Relaxed structures from a DFT study of these cases:
- the reaction Hf* + F* + HI(g) → HfI* + HF(g) at a top Hf atom (originally bonded to 5 F and 1 O) on amorphous HfO2 with 6.7 F per nm²
- the reaction HfI* + 3 F* → Hf vacancy + HfF3I(g) at a top Hf atom (originally bonded to 5 F and 1 O) on amorphous HfO2 with 6.7 F per nm²
- the reaction Hf* + 4 F* → Hf vacancy + HfF4(g) at a top Hf atom (originally bonded to 5 F and 1 O) on amorphous HfO2 with 6.7 F per nm²
- the reaction Hf* + 4 F* + HI(g) → Hf vacancy + HfF3I(g) + HF(g) at a top Hf atom (originally bonded to 5 F and 1 O) on amorphous HfO2 with 6.7 F per nm²
- the reaction Hf* + F* + SiI4(g) → HfI* + SiFI3(g) at a top Hf atom (originally bonded to 5 F and 1 O) on amorphous HfO2 with 6.7 F per nm²
- the reaction Hf* + 4 F* + SiI4(g) → Hf vacancy + HfF3I(g) + SiFI3(g) at a top Hf atom (originally bonded to 5 F and 1 O) on amorphous HfO2 with 6.7 F per nm²
- a top Hf atom (originally bonded to 5 F and 1 O) carrying 1 I (the surface has 1 F fewer) on amorphous HfO2 with 6.7 F per nm²

They can include metastable forms and reference structures, such as a clean host or a free molecule. Learned potentials proposed many of the starting structures, and made any amorphous part.

A slab (F7H6Hf28IO55), relaxed in r2SCAN+rVV10 with the first 49 atoms held:
97
Lattice="11.0452 0 0 -0.3012 10.8186 0 0 0 32.5" pbc="T T F"
H 3.936 6.808 6
O 4.147 7.473 6.655
H 0.503 1.544 7.021
H 2.618 3.776 7.005
O 1.034 0.885 7.479
O 1.971 3.436 7.627
H 6.892 8.544 7.691
O 1.544 9.102 7.869
O 9.528 8.735 8.066
Hf 3.057 7.979 8.209
H 4.377 10.627 8.22
O 2.018 6.307 8.3
O 4.565 9.685 8.312
O 6.901 8.257 8.61
Hf -0.088 9.996 8.559
O 10.165 4.413 8.75
Hf 2.333 1.742 8.914
O 4.261 1.958 8.916
Hf 1.026 4.792 8.981
H 6.879 6.044 8.958
O 9.872 0.572 9.287
O 6.962 5.309 9.578
O 7.571 2.533 9.751
Hf 8.725 8.243 9.782
O 1.72 0.124 9.932
Hf 5.617 9.168 10.042
O 1.548 3.061 10.13
Hf 8.717 4.309 10.109
O 3.958 7.954 10.117
Hf 5.618 2.347 10.356
O 9.403 6.454 10.389
O 10.53 9.066 10.431
O 5.564 0.263 10.567
Hf 8.797 1.012 10.78
O 7.66 9.826 10.836
O 0.983 5.385 10.872
O 5.046 4.194 10.951
O 6.887 7.56 10.973
O 9.74 2.813 11.216
Hf 6.206 5.764 11.69
O 1.466 8.172 11.661
Hf 0.733 10.249 11.7
Hf -0.152 6.857 11.828
Hf 0.517 3.438 11.92
O 7.726 4.499 11.956
O 4.279 2.079 12.061
O 6.846 1.814 12.203
Hf 3.387 7.977 12.179
O 5.192 9.052 12.168
O 9.951 0.187 12.266
O 0.98 1.497 12.356
O 4.186 6.136 12.365
Hf 5.175 0.32 12.645
O 10.293 5.042 12.602
O 2.773 10.193 12.578
Hf 7.394 8.696 12.741
Hf 4.05 3.956 12.844
O 9.404 8.121 12.824
O 2.06 4.077 13.177
O 6.857 6.83 13.388
O 6.728 10.459 13.492
Hf 7.412 3.172 13.602
O 5.787 4.365 13.679
O 0.417 9.9 13.73
O 0.398 6.86 13.922
Hf 10.748 1.06 14.001
O -0.05 3.151 14.233
O 2.982 8.093 14.229
O 8.814 1.766 14.342
O 4.472 0.084 14.542
Hf 10.287 5.147 14.585
O 3.777 2.699 14.66
O 8.306 4.737 14.749
Hf 2.234 10.093 14.75
Hf 10.143 8.607 14.778
O 7.841 8.674 14.93
O 1.539 1.189 15.045
O 6.433 1.865 14.953
Hf 1.883 3.319 15.115
Hf 7.814 0.195 15.173
Hf 7.48 6.598 15.248
O 3.315 5.17 15.303
Hf 1.928 6.828 15.393
O 9.53 10.503 15.358
O 9.474 6.825 15.614
F 5.43 7.048 15.738
O 0.831 5.046 15.815
O 0.964 8.603 15.85
Hf 4.719 1.531 15.923
F 3.075 10.76 16.614
F 6.448 0.145 16.719
F 5.34 3.504 16.71
Hf 4.646 5.431 16.784
F 6.795 5.567 16.905
F 3.117 6.938 17.084
I 2.583 2.823 17.916
F 4.589 5.525 18.675

A slab (F7H6Hf28IO55), relaxed in r2SCAN+rVV10 with the first 49 atoms held:
97
Lattice="11.0452 0 0 -0.3012 10.8186 0 0 0 32.5" pbc="T T F"
H 3.936 6.808 6
O 4.147 7.473 6.655
H 0.503 1.544 7.021
H 2.618 3.776 7.005
O 1.034 0.885 7.479
O 1.971 3.436 7.627
H 6.892 8.544 7.691
O 1.544 9.102 7.869
O 9.528 8.735 8.066
Hf 3.057 7.979 8.209
H 4.377 10.627 8.22
O 2.018 6.307 8.3
O 4.565 9.685 8.312
O 6.901 8.257 8.61
Hf -0.088 9.996 8.559
O 10.165 4.413 8.75
Hf 2.333 1.742 8.914
O 4.261 1.958 8.916
Hf 1.026 4.792 8.981
H 6.879 6.044 8.958
O 9.872 0.572 9.287
O 6.962 5.309 9.578
O 7.571 2.533 9.751
Hf 8.725 8.243 9.782
O 1.72 0.124 9.932
Hf 5.617 9.168 10.042
O 1.548 3.061 10.13
Hf 8.717 4.309 10.109
O 3.958 7.954 10.117
Hf 5.618 2.347 10.356
O 9.403 6.454 10.389
O 10.53 9.066 10.431
O 5.564 0.263 10.567
Hf 8.797 1.012 10.78
O 7.66 9.826 10.836
O 0.983 5.385 10.872
O 5.046 4.194 10.951
O 6.887 7.56 10.973
O 9.74 2.813 11.216
Hf 6.206 5.764 11.69
O 1.466 8.172 11.661
Hf 0.733 10.249 11.7
Hf -0.152 6.857 11.828
Hf 0.517 3.438 11.92
O 7.726 4.499 11.956
O 4.279 2.079 12.061
O 6.846 1.814 12.203
Hf 3.387 7.977 12.179
O 5.192 9.052 12.168
O 9.944 0.187 12.268
O 0.974 1.497 12.354
O 4.179 6.145 12.36
O 10.299 5.042 12.612
O 2.768 10.194 12.583
Hf 5.16 0.323 12.65
Hf 7.388 8.704 12.746
Hf 4.036 3.959 12.812
O 9.402 8.119 12.822
O 2.05 4.101 13.195
O 6.856 6.836 13.389
O 6.702 10.459 13.519
Hf 7.388 3.18 13.608
O 5.776 4.398 13.649
O 0.408 9.894 13.733
O 0.401 6.856 13.934
Hf 10.731 1.06 14
O 2.973 8.088 14.233
O 8.796 1.778 14.341
O -0.044 3.141 14.254
O 4.441 0.123 14.55
O 3.795 2.731 14.538
Hf 10.304 5.13 14.597
O 8.315 4.734 14.748
Hf 10.12 8.612 14.775
Hf 2.223 10.109 14.758
O 7.854 8.663 14.924
O 1.53 1.175 15.031
O 6.405 1.913 14.981
Hf 1.918 3.293 15.132
Hf 7.782 0.233 15.189
Hf 7.488 6.593 15.244
O 3.333 5.171 15.409
Hf 1.909 6.859 15.407
O 9.508 10.513 15.357
O 9.482 6.817 15.62
O 0.862 5.024 15.837
F 5.471 7.112 15.771
Hf 4.632 1.608 15.916
O 0.954 8.609 15.865
F 3.352 0.013 16.637
F 6.422 0.17 16.722
F 5.212 3.539 16.763
Hf 4.634 5.508 16.804
F 2.877 2.621 16.862
F 6.774 5.548 16.903
F 3.192 7.087 17.037
I 4.104 5.199 19.478

A slab (F7H6Hf28IO55), relaxed in r2SCAN+rVV10 with the first 49 atoms held:
97
Lattice="11.0452 0 0 -0.3012 10.8186 0 0 0 32.5" pbc="T T F"
H 3.936 6.808 6
O 4.147 7.473 6.655
H 0.503 1.544 7.021
H 2.618 3.776 7.005
O 1.034 0.885 7.479
O 1.971 3.436 7.627
H 6.892 8.544 7.691
O 1.544 9.102 7.869
O 9.528 8.735 8.066
Hf 3.057 7.979 8.209
H 4.377 10.627 8.22
O 2.018 6.307 8.3
O 4.565 9.685 8.312
O 6.901 8.257 8.61
Hf -0.088 9.996 8.559
O 10.165 4.413 8.75
Hf 2.333 1.742 8.914
O 4.261 1.958 8.916
Hf 1.026 4.792 8.981
H 6.879 6.044 8.958
O 9.872 0.572 9.287
O 6.962 5.309 9.578
O 7.571 2.533 9.751
Hf 8.725 8.243 9.782
O 1.72 0.124 9.932
Hf 5.617 9.168 10.042
O 1.548 3.061 10.13
Hf 8.717 4.309 10.109
O 3.958 7.954 10.117
Hf 5.618 2.347 10.356
O 9.403 6.454 10.389
O 10.53 9.066 10.431
O 5.564 0.263 10.567
Hf 8.797 1.012 10.78
O 7.66 9.826 10.836
O 0.983 5.385 10.872
O 5.046 4.194 10.951
O 6.887 7.56 10.973
O 9.74 2.813 11.216
Hf 6.206 5.764 11.69
O 1.466 8.172 11.661
Hf 0.733 10.249 11.7
Hf -0.152 6.857 11.828
Hf 0.517 3.438 11.92
O 7.726 4.499 11.956
O 4.279 2.079 12.061
O 6.846 1.814 12.203
Hf 3.387 7.977 12.179
O 5.192 9.052 12.168
O 9.946 0.189 12.268
O 0.977 1.498 12.354
O 4.175 6.145 12.356
Hf 5.166 0.324 12.649
O 10.289 5.042 12.613
O 2.768 10.193 12.587
Hf 7.388 8.698 12.745
Hf 4.031 3.957 12.802
O 9.407 8.126 12.821
O 2.044 4.099 13.196
O 6.864 6.84 13.394
O 6.705 10.457 13.522
Hf 7.386 3.19 13.603
O 5.771 4.384 13.618
O 0.412 9.9 13.732
O 0.417 6.848 13.923
Hf 10.732 1.065 13.999
O -0.05 3.141 14.248
O 2.978 8.083 14.242
O 8.796 1.787 14.34
O 4.445 0.118 14.549
O 3.797 2.736 14.54
Hf 10.286 5.13 14.6
O 8.281 4.749 14.801
Hf 10.126 8.624 14.771
Hf 2.224 10.11 14.757
O 7.849 8.662 14.93
O 1.532 1.177 15.035
O 6.403 1.917 14.972
Hf 1.909 3.304 15.13
Hf 7.781 0.247 15.188
Hf 7.507 6.628 15.273
O 3.255 5.13 15.438
Hf 1.893 6.858 15.403
O 9.503 10.518 15.353
O 9.514 6.832 15.594
F 5.465 6.726 15.707
O 0.821 5.021 15.845
Hf 4.634 1.604 15.908
O 0.953 8.614 15.862
F 3.352 0.015 16.636
F 6.414 0.185 16.72
F 5.275 3.525 16.804
F 2.907 2.641 16.865
Hf 4.44 5.383 16.957
F 3.165 7.08 17.072
I 7.144 6.035 18.164
F 3.619 4.963 18.607

A slab (F7H6Hf28IO55), relaxed in r2SCAN+rVV10 with the first 49 atoms held:
97
Lattice="11.0452 0 0 -0.3012 10.8186 0 0 0 32.5" pbc="T T F"
H 3.936 6.808 6
O 4.147 7.473 6.655
H 0.503 1.544 7.021
H 2.618 3.776 7.005
O 1.034 0.885 7.479
O 1.971 3.436 7.627
H 6.892 8.544 7.691
O 1.544 9.102 7.869
O 9.528 8.735 8.066
Hf 3.057 7.979 8.209
H 4.377 10.627 8.22
O 2.018 6.307 8.3
O 4.565 9.685 8.312
O 6.901 8.257 8.61
Hf -0.088 9.996 8.559
O 10.165 4.413 8.75
Hf 2.333 1.742 8.914
O 4.261 1.958 8.916
Hf 1.026 4.792 8.981
H 6.879 6.044 8.958
O 9.872 0.572 9.287
O 6.962 5.309 9.578
O 7.571 2.533 9.751
Hf 8.725 8.243 9.782
O 1.72 0.124 9.932
Hf 5.617 9.168 10.042
O 1.548 3.061 10.13
Hf 8.717 4.309 10.109
O 3.958 7.954 10.117
Hf 5.618 2.347 10.356
O 9.403 6.454 10.389
O 10.53 9.066 10.431
O 5.564 0.263 10.567
Hf 8.797 1.012 10.78
O 7.66 9.826 10.836
O 0.983 5.385 10.872
O 5.046 4.194 10.951
O 6.887 7.56 10.973
O 9.74 2.813 11.216
Hf 6.206 5.764 11.69
O 1.466 8.172 11.661
Hf 0.733 10.249 11.7
Hf -0.152 6.857 11.828
Hf 0.517 3.438 11.92
O 7.726 4.499 11.956
O 4.279 2.079 12.061
O 6.846 1.814 12.203
Hf 3.387 7.977 12.179
O 5.192 9.052 12.168
O 9.951 0.182 12.267
O 4.183 6.138 12.342
O 0.984 1.494 12.356
Hf 5.167 0.316 12.642
O 10.289 5.048 12.596
O 2.767 10.202 12.573
Hf 7.392 8.707 12.746
Hf 4.059 3.972 12.839
O 9.404 8.11 12.801
O 2.065 4.037 13.18
O 6.786 6.858 13.451
O 6.72 10.466 13.486
Hf 7.428 3.17 13.587
O 5.81 4.354 13.596
O 0.423 9.912 13.735
O 0.371 6.877 13.942
Hf 10.752 1.065 13.998
O -0.078 3.153 14.197
O 2.972 8.12 14.233
O 8.821 1.741 14.329
O 4.478 0.02 14.549
Hf 10.258 5.146 14.576
O 3.831 2.761 14.766
O 8.295 4.709 14.783
Hf 10.127 8.599 14.765
Hf 2.225 10.075 14.76
O 6.448 1.874 14.929
O 7.901 8.714 14.867
O 1.528 1.238 15.083
Hf 1.871 3.313 15.094
Hf 7.857 0.166 15.163
O 3.36 5.336 15.16
Hf 7.416 6.566 15.283
Hf 1.914 6.813 15.396
O 9.566 10.511 15.376
O 9.409 6.816 15.611
O 0.812 5.021 15.766
Hf 4.801 1.469 15.909
O 0.986 8.637 15.852
F 6.183 5.079 16.239
F 3.348 0.118 16.664
F 6.524 0.216 16.739
F 2.646 3.57 17.042
Hf 4.234 4.99 16.964
I 5.532 7.858 17.078
F 5.056 3.037 17.262
F 2.654 6.468 17.289
F 4.295 5.158 18.858
